Hexagonal VIn2As3 from first principles

This crystal was derived from VAl2P3 (P-6m2; itself a randomly generated crystal) by replacing Al by In, then replacing P by As.

The geometry is from PBE (VASP, 500 eV cutoff) under symmetry constraints. Values from the machine-learned potential MACE-MPA-0 follow a separate relaxation.

Computing times, on virtual CPUs of a shared server
Method | k-points | One run
PBE (VASP) | 10×10×4 | 3.7 min on 1 CPU
LAK (VASP) | 10×10×4 | 15 min on 2 CPUs
MACE-MPA-0 | n/a | under 1 s on 1 CPU
One run is the wall time to compute the 6-atom cell from scratch, at fixed geometry with those k-points, plus any analysis of its bands, orbitals and charges, which differs between methods.

The density of states is a broadened average over interpolated bands, and can be 20% or more from the value at the Fermi level itself. Bulk VIn2As3 was computed with parallel spins. At its relaxed geometry under PBE, the lower of two antiparallel starts ends within 15 meV per magnetic atom, so the true order is left open.

The crystal is hexagonal (P-6m2). Its primitive cell in extended XYZ format, in Å:
6
Lattice="4.1687 0 0 -2.0844 3.6102 0 0 0 10.3901" pbc="T T T"
In 0 2.407 1.429
In 0 2.407 8.961
As 2.084 1.203 2.712
As 0 2.407 5.195
As 2.084 1.203 7.678
V 2.084 1.203 5.195

Property | PBE | MACE-MPA-0
Formation energy (eV/atom) | −0.027 | −0.043
Spin moment per atom (μB) | 0.13 | n/a
Volume per atom (Å³) | 26.06 | 26.49
Bulk modulus (GPa) | n/a | 45
Density of states at E_F (states/eV per atom) | 0.58 | n/a

It has no band gap in PBE, and the states at the Fermi level are mainly V d.

At 0 K, MACE-MPA-0 finds no imaginary vibration in a supercell of 24 atoms.